Relaxed point defects in Y2Si3 (Imm2)

Each is one defect in a periodic cell, named by the atoms that it adds and removes. Nearby atoms may have rearranged, and its site needn't be the most stable one. Unless it was free, the lattice is the bulk crystal's, which may come from another functional.

Sb in place of one Y atom (SbSi30Y19), relaxed in r2SCAN:
50
Lattice="1.9302 -6.06 6.8915 1.9302 -6.06 -6.8915 15.442 -8.08 0" pbc="T T T"
Y 17.364 -14.131 -6.849
Y 9.639 -10.116 -6.842
Y 17.372 -16.068 -3.388
Y 9.651 -8.08 -3.36
Y 5.771 -8.038 -3.371
Y 9.633 -12.17 -3.349
Y 13.46 -12.121 -3.344
Si 3.86 -10.1 -2.453
Si 15.427 -10.178 -2.351
Si 7.719 -10.125 -2.422
Si 11.576 -10.113 -2.369
Si 3.876 -5.982 -2.351
Si 7.727 -6.047 -2.369
Si 11.581 -14.14 -2.333
Si 15.424 -14.055 -2.338
Si 17.377 -18.157 -1.085
Si 5.786 -10.123 -1.085
Si 9.653 -14.139 -0.976
Si 13.51 -14.141 -0.976
Si 9.642 -10.123 -1.019
Si 13.51 -10.081 -0.995
Si 5.793 -6.079 -0.995
Si 1.933 -5.993 -1.007
Si 9.661 -6.037 -1.019
Si 1.927 -2.087 -1.007
Y 15.413 -16.142 0.01
Y 7.749 -12.138 0.01
Y 11.593 -12.104 0.049
Y 3.868 -8.089 0.043
Y 7.754 -8.078 -0.014
Y 11.549 -8.082 -0.014
Y 15.421 -12.116 0.07
Y 3.881 -4.044 0.07
Si 17.199 -18.173 1.226
Si 5.964 -10.107 1.226
Si 17.366 -14.177 1.299
Si 9.662 -14.131 1.33
Si 13.501 -14.149 1.33
Si 9.658 -10.094 1.296
Si 13.489 -10.064 1.31
Si 5.813 -6.096 1.31
Si 9.644 -6.066 1.296
Si 1.936 -1.983 1.299
Sb 3.86 -10.1 2.679
Y 15.461 -14.182 3.521
Y 7.772 -10.099 3.547
Y 11.6 -10.05 3.542
Y 3.861 -6.153 3.503
Si 13.514 -12.095 4.47
Si 5.808 -8.165 4.553

Sb in place of one Si atom (SbSi29Y20), relaxed in r2SCAN:
50
Lattice="1.9302 -6.06 6.8915 1.9302 -6.06 -6.8915 15.442 -8.08 0" pbc="T T T"
Y 1.93 -6.06 -6.874
Y 17.373 -16.186 -3.404
Y 9.654 -12.114 -3.381
Y 13.501 -12.095 -3.39
Y 5.801 -8.105 -3.39
Y 9.649 -8.086 -3.381
Y 1.93 -4.014 -3.404
Si 15.409 -14.134 -2.453
Si 3.894 -6.066 -2.453
Si 11.587 -14.134 -2.401
Si 3.862 -10.117 -2.384
Si 7.737 -10.095 -2.369
Si 11.566 -10.105 -2.369
Si 15.44 -10.083 -2.384
Si 7.716 -6.067 -2.401
Si 1.93 -6.06 -1.19
Si 17.368 -18.191 -1.018
Si 9.669 -14.126 -1.021
Si 13.511 -14.136 -1.027
Si 5.799 -10.111 -1.014
Si 9.651 -10.1 -1.001
Si 13.503 -10.089 -1.014
Si 5.792 -6.064 -1.027
Si 9.633 -6.074 -1.021
Si 1.935 -2.009 -1.018
Y 15.417 -16.174 -0.044
Y 7.729 -12.125 0.023
Y 11.582 -12.12 0.01
Y 15.422 -12.101 -0.042
Y 3.881 -8.099 -0.042
Y 7.72 -8.08 0.01
Y 11.573 -8.075 0.023
Y 3.886 -4.026 -0.044
Si 17.367 -18.166 1.287
Si 9.658 -14.151 1.288
Si 13.517 -14.141 1.285
Si 5.791 -10.099 1.293
Si 9.651 -10.1 1.303
Si 13.512 -10.101 1.293
Si 5.786 -6.06 1.285
Si 9.645 -6.049 1.288
Si 1.936 -2.034 1.287
Sb 1.93 -6.06 1.378
Y 7.73 -10.092 3.506
Y 11.572 -10.108 3.506
Y 15.365 -14.142 3.593
Y 3.938 -6.058 3.593
Si 13.497 -12.117 4.515
Si 5.806 -8.083 4.515
Y 9.651 -10.1 6.884

One Y vacancy (Si30Y19), relaxed in r2SCAN:
49
Lattice="1.9302 -6.06 6.8915 1.9302 -6.06 -6.8915 15.442 -8.08 0" pbc="T T T"
Y 9.655 -10.104 -6.869
Y 9.648 -12.128 -3.359
Y 5.781 -8.114 -3.35
Y 9.645 -8.071 -3.358
Y 17.429 -16.223 -3.332
Y 13.487 -12.069 -3.312
Y 1.967 -3.993 -3.307
Si 15.455 -14.151 -2.526
Si 11.569 -14.131 -2.396
Si 3.872 -10.134 -2.355
Si 11.578 -10.107 -2.384
Si 3.886 -6.079 -2.384
Si 7.712 -6.075 -2.37
Si 7.695 -10.117 -2.305
Si 15.42 -10.019 -2.233
Si 13.525 -14.141 -1.071
Si 1.942 -6.084 -1.055
Si 9.665 -14.141 -0.993
Si 9.657 -10.12 -1.013
Si 5.798 -6.089 -0.998
Si 9.645 -6.094 -1.018
Si 17.441 -18.304 -0.914
Si 5.734 -10.255 -0.932
Si 13.481 -10.052 -0.93
Si 1.919 -1.868 -0.943
Y 15.47 -16.173 0.02
Y 15.462 -12.15 0.031
Y 7.731 -8.092 0.011
Y 11.552 -8.1 -0.044
Y 3.898 -4.061 0.007
Y 7.753 -12.12 0.095
Y 11.581 -12.139 0.055
Y 3.903 -8.083 0.074
Si 13.527 -14.251 1.291
Si 9.653 -14.172 1.323
Si 9.746 -10.038 1.315
Si 9.761 -6.12 1.295
Si 1.946 -5.977 1.309
Si 5.83 -6.041 1.314
Si 1.905 -2.17 1.319
Si 5.795 -10.043 1.352
Si 17.393 -16.283 2.305
Si 13.512 -12.023 2.282
Y 15.453 -14.148 3.519
Y 7.736 -10.104 3.528
Y 3.89 -6.083 3.534
Y 11.562 -10.164 3.585
Si 13.574 -12.146 4.632
Si 5.788 -8.081 4.574

One Si vacancy (Si29Y20), relaxed in r2SCAN:
49
Lattice="1.9302 -6.06 6.8915 1.9302 -6.06 -6.8915 15.442 -8.08 0" pbc="T T T"
Y 9.651 -10.1 -6.89
Y 1.93 -6.06 -6.861
Y 17.373 -16.177 -3.388
Y 9.64 -12.11 -3.378
Y 13.516 -12.106 -3.391
Y 5.786 -8.094 -3.391
Y 9.662 -8.09 -3.378
Y 1.93 -4.023 -3.388
Si 11.595 -14.133 -2.391
Si 15.463 -14.137 -2.387
Si 3.858 -10.131 -2.414
Si 7.725 -10.101 -2.377
Si 11.577 -10.099 -2.377
Si 15.444 -10.069 -2.414
Si 3.839 -6.063 -2.387
Si 7.707 -6.067 -2.391
Si 17.369 -18.218 -1.036
Si 9.669 -14.133 -1.024
Si 13.533 -14.139 -1.041
Si 5.788 -10.099 -1.025
Si 9.651 -10.1 -1.003
Si 13.514 -10.101 -1.025
Si 5.77 -6.061 -1.041
Si 9.633 -6.067 -1.024
Si 1.934 -1.982 -1.036
Si 1.93 -6.06 -0.936
Y 15.43 -12.085 -0.054
Y 3.872 -8.115 -0.054
Y 15.425 -16.196 -0.047
Y 7.723 -12.122 0.021
Y 11.597 -12.114 0.004
Y 7.705 -8.086 0.004
Y 11.58 -8.078 0.021
Y 3.877 -4.004 -0.047
Si 17.373 -18.064 1.279
Si 9.684 -14.114 1.294
Si 13.631 -14.144 1.286
Si 5.786 -10.122 1.291
Si 9.651 -10.1 1.305
Si 13.517 -10.078 1.291
Si 5.671 -6.056 1.286
Si 9.619 -6.086 1.294
Si 1.929 -2.136 1.279
Y 7.719 -10.094 3.514
Y 11.584 -10.107 3.514
Y 15.389 -14.147 3.583
Y 3.914 -6.053 3.583
Si 13.501 -12.126 4.501
Si 5.802 -8.074 4.501
